Relaxed structures from a DFT study of H2S adsorbed on GaN(10-10), with one NH2 on each top Ga and one H on each top N

They can include metastable forms and reference structures, such as a clean host or a free molecule. Learned potentials proposed many of the starting structures, and made any amorphous part.

A slab (Ga48H38N60S), relaxed in r2SCAN+rVV10 with the first 72 atoms held:
147
Lattice="10.8451 0 0 -4.9375 9.0948 0 0 0 31" pbc="T T F"
H 2.153 0.94 5
H 4.947 2.454 5.001
H 7.739 3.969 5
H -0.313 5.485 5.001
H 2.476 7.003 5
H 5.271 8.517 5.001
H 4.32 0.944 5.148
H 7.113 2.458 5.148
H -0.94 3.975 5.149
H 1.854 5.49 5.149
H 4.644 7.007 5.148
H -3.407 8.523 5.148
N 1.445 0.383 5.471
N 4.237 1.899 5.471
N 7.03 3.414 5.471
N -1.023 4.93 5.472
N 1.769 6.446 5.472
N 4.561 7.962 5.471
H 8.385 1.216 6.479
H 0.332 2.733 6.479
H 3.125 4.248 6.479
H 5.918 5.764 6.479
H -2.135 7.279 6.479
H 0.656 8.796 6.479
Ga 1.394 0.711 7.309
Ga 4.186 2.227 7.309
Ga 6.979 3.743 7.309
Ga -1.074 5.258 7.309
Ga 1.718 6.775 7.31
Ga 4.51 8.29 7.309
N 8.537 0.934 7.448
N 0.484 2.45 7.448
N 3.276 3.966 7.448
N 6.068 5.481 7.448
N -1.985 6.997 7.448
N 0.807 8.513 7.448
Ga 6.809 0.778 8.312
N 3.084 0.95 8.274
Ga -1.244 2.294 8.312
N 5.876 2.466 8.274
Ga 1.548 3.81 8.312
N 8.668 3.982 8.274
Ga 4.341 5.326 8.312
N 0.615 5.498 8.275
Ga -3.712 6.841 8.312
N 3.407 7.013 8.274
Ga -0.92 8.357 8.312
N 6.199 8.529 8.274
N 7.122 0.198 10.128
Ga 2.789 1.514 10.105
N -0.93 1.714 10.127
Ga 5.582 3.03 10.106
N 1.862 3.23 10.127
Ga 8.374 4.546 10.106
N 4.654 4.745 10.127
Ga 0.321 6.062 10.106
N -3.399 6.261 10.127
Ga 3.113 7.577 10.106
N -0.607 7.777 10.128
Ga 5.905 9.093 10.105
Ga 5.421 0.001 11.048
N 1.697 0.198 11.031
Ga 8.213 1.517 11.047
N 4.489 1.714 11.031
Ga 0.16 3.033 11.048
N 7.282 3.229 11.032
Ga 2.952 4.549 11.048
N -0.771 4.745 11.031
Ga 5.745 6.064 11.048
N 2.021 6.261 11.031
Ga -2.309 7.58 11.048
N 4.813 7.777 11.031
Ga 1.395 0.759 12.864
N 8.517 0.955 12.876
Ga 4.186 2.275 12.864
N 0.464 2.47 12.877
Ga 6.978 3.79 12.864
N 3.255 3.986 12.878
Ga -1.074 5.306 12.863
N 6.047 5.502 12.876
Ga 1.719 6.822 12.863
N -2.005 7.018 12.876
Ga 4.511 8.339 12.863
N 0.787 8.534 12.876
Ga 6.816 0.757 13.798
N 3.095 0.957 13.789
Ga 9.608 2.271 13.798
N 5.887 2.471 13.787
Ga 1.556 3.786 13.802
N -2.164 3.986 13.783
Ga 4.348 5.304 13.799
N 0.629 5.501 13.782
Ga 7.139 6.82 13.797
N 3.421 7.019 13.784
Ga -0.913 8.337 13.798
N -4.633 8.536 13.787
Ga -0.009 0.016 15.607
N 7.114 0.198 15.624
Ga 2.788 1.529 15.611
N 9.906 1.71 15.629
Ga 5.574 3.046 15.607
N 1.853 3.222 15.635
Ga -2.479 4.566 15.599
N 4.644 4.741 15.627
Ga 0.314 6.085 15.598
N 7.434 6.256 15.621
Ga 3.106 7.6 15.602
N -0.615 7.777 15.622
N 1.718 0.167 16.484
N 4.511 1.687 16.491
N 7.302 3.207 16.482
N -0.752 4.725 16.475
N 2.038 6.242 16.474
N 4.832 7.752 16.486
Ga 8.216 1.48 16.589
Ga 0.162 3.003 16.58
Ga 2.958 4.519 16.585
Ga 5.752 6.024 16.588
Ga -2.296 7.53 16.587
Ga 0.493 9.053 16.596
H 1.561 0.49 17.442
H 4.325 2.053 17.431
H 7.125 3.582 17.42
H -0.934 5.106 17.41
H 1.862 6.611 17.415
H 4.656 8.114 17.428
N 8.525 0.847 18.342
N 3.252 3.885 18.335
N 6.069 5.364 18.326
N -1.968 6.862 18.315
N 0.832 8.384 18.326
N 0.392 2.411 18.375
H 7.84 0.128 18.573
H -0.331 1.718 18.577
H 2.475 3.297 18.623
H 5.364 4.678 18.588
H -2.689 6.193 18.581
H 0.113 7.704 18.57
H 5.712 0.002 19.047
H 0.248 3.162 19.045
H 3.322 4.612 19.039
H -1.971 7.594 19.021
H 8.424 1.56 19.058
H 6.068 6.068 19.055
H 1.744 1.524 19.428
S 2.696 0.929 20.238
H 1.78 0.15 20.837

A slab (Ga48H38N60S), relaxed in r2SCAN+rVV10 with the first 72 atoms held:
147
Lattice="10.8451 0 0 -4.9375 9.0948 0 0 0 31" pbc="T T F"
H 2.153 0.94 5
H 4.947 2.454 5.001
H 7.739 3.969 5
H -0.313 5.485 5.001
H 2.476 7.003 5
H 5.271 8.517 5.001
H 4.32 0.944 5.148
H 7.113 2.458 5.148
H -0.94 3.975 5.149
H 1.854 5.49 5.149
H 4.644 7.007 5.148
H -3.407 8.523 5.148
N 1.445 0.383 5.471
N 4.237 1.899 5.471
N 7.03 3.414 5.471
N -1.023 4.93 5.472
N 1.769 6.446 5.472
N 4.561 7.962 5.471
H 8.385 1.216 6.479
H 0.332 2.733 6.479
H 3.125 4.248 6.479
H 5.918 5.764 6.479
H -2.135 7.279 6.479
H 0.656 8.796 6.479
Ga 1.394 0.711 7.309
Ga 4.186 2.227 7.309
Ga 6.979 3.743 7.309
Ga -1.074 5.258 7.309
Ga 1.718 6.775 7.31
Ga 4.51 8.29 7.309
N 8.537 0.934 7.448
N 0.484 2.45 7.448
N 3.276 3.966 7.448
N 6.068 5.481 7.448
N -1.985 6.997 7.448
N 0.807 8.513 7.448
Ga 6.809 0.778 8.312
N 3.084 0.95 8.274
Ga -1.244 2.294 8.312
N 5.876 2.466 8.274
Ga 1.548 3.81 8.312
N 8.668 3.982 8.274
Ga 4.341 5.326 8.312
N 0.615 5.498 8.275
Ga -3.712 6.841 8.312
N 3.407 7.013 8.274
Ga -0.92 8.357 8.312
N 6.199 8.529 8.274
N 7.122 0.198 10.128
Ga 2.789 1.514 10.105
N -0.93 1.714 10.127
Ga 5.582 3.03 10.106
N 1.862 3.23 10.127
Ga 8.374 4.546 10.106
N 4.654 4.745 10.127
Ga 0.321 6.062 10.106
N -3.399 6.261 10.127
Ga 3.113 7.577 10.106
N -0.607 7.777 10.128
Ga 5.905 9.093 10.105
Ga 5.421 0.001 11.048
N 1.697 0.198 11.031
Ga 8.213 1.517 11.047
N 4.489 1.714 11.031
Ga 0.16 3.033 11.048
N 7.282 3.229 11.032
Ga 2.952 4.549 11.048
N -0.771 4.745 11.031
Ga 5.745 6.064 11.048
N 2.021 6.261 11.031
Ga -2.309 7.58 11.048
N 4.813 7.777 11.031
Ga 1.395 0.759 12.862
N 8.516 0.955 12.875
Ga 4.187 2.275 12.862
N 0.464 2.471 12.876
Ga 6.979 3.791 12.863
N 3.256 3.987 12.875
Ga -1.074 5.307 12.864
N 6.048 5.502 12.876
Ga 1.718 6.822 12.864
N -2.005 7.018 12.877
Ga 4.509 8.338 12.863
N 0.786 8.533 12.878
Ga 6.817 0.757 13.798
N 3.098 0.954 13.782
Ga 9.608 2.273 13.796
N 5.89 2.472 13.784
Ga 1.556 3.79 13.797
N -2.165 3.988 13.787
Ga 4.347 5.304 13.798
N 0.626 5.504 13.788
Ga 7.139 6.819 13.798
N 3.419 7.019 13.786
Ga -0.913 8.334 13.801
N -4.633 8.533 13.782
Ga -0.011 0.018 15.598
N 7.113 0.194 15.626
Ga 2.783 1.538 15.597
N 9.903 1.709 15.62
Ga 5.575 3.053 15.601
N 1.854 3.229 15.621
Ga -2.477 4.564 15.606
N 4.646 4.745 15.624
Ga 0.319 6.077 15.611
N 7.438 6.257 15.629
Ga 3.106 7.594 15.606
N -0.616 7.77 15.635
N 1.716 0.178 16.473
N 4.507 1.694 16.474
N 7.301 3.204 16.485
N -0.751 4.714 16.484
N 2.043 6.235 16.49
N 4.833 7.755 16.48
Ga 8.221 1.476 16.587
Ga 0.173 2.983 16.587
Ga 2.961 4.506 16.595
Ga 5.747 6.028 16.589
Ga -2.307 7.55 16.579
Ga 0.49 9.067 16.584
H 1.535 0.559 17.409
H 4.33 2.063 17.415
H 7.125 3.566 17.428
H -0.908 5.037 17.442
H 1.858 6.601 17.43
H 4.656 8.129 17.419
N 8.539 0.814 18.324
N 0.501 2.312 18.314
N 3.3 3.837 18.325
N 6.056 5.396 18.341
N 0.785 8.435 18.335
N -2.076 6.957 18.373
H 7.833 0.13 18.586
H -0.218 1.641 18.578
H 2.581 3.158 18.57
H 5.372 4.675 18.572
H -2.801 6.265 18.574
H 0.01 7.846 18.625
H 5.791 0.07 19.037
H 0.499 3.041 19.023
H 3.247 4.55 19.046
H -2.222 7.709 19.043
H 8.542 1.517 19.055
H 5.954 6.108 19.058
H -0.728 6.071 19.43
S 0.216 5.468 20.245
H -0.71 4.701 20.842
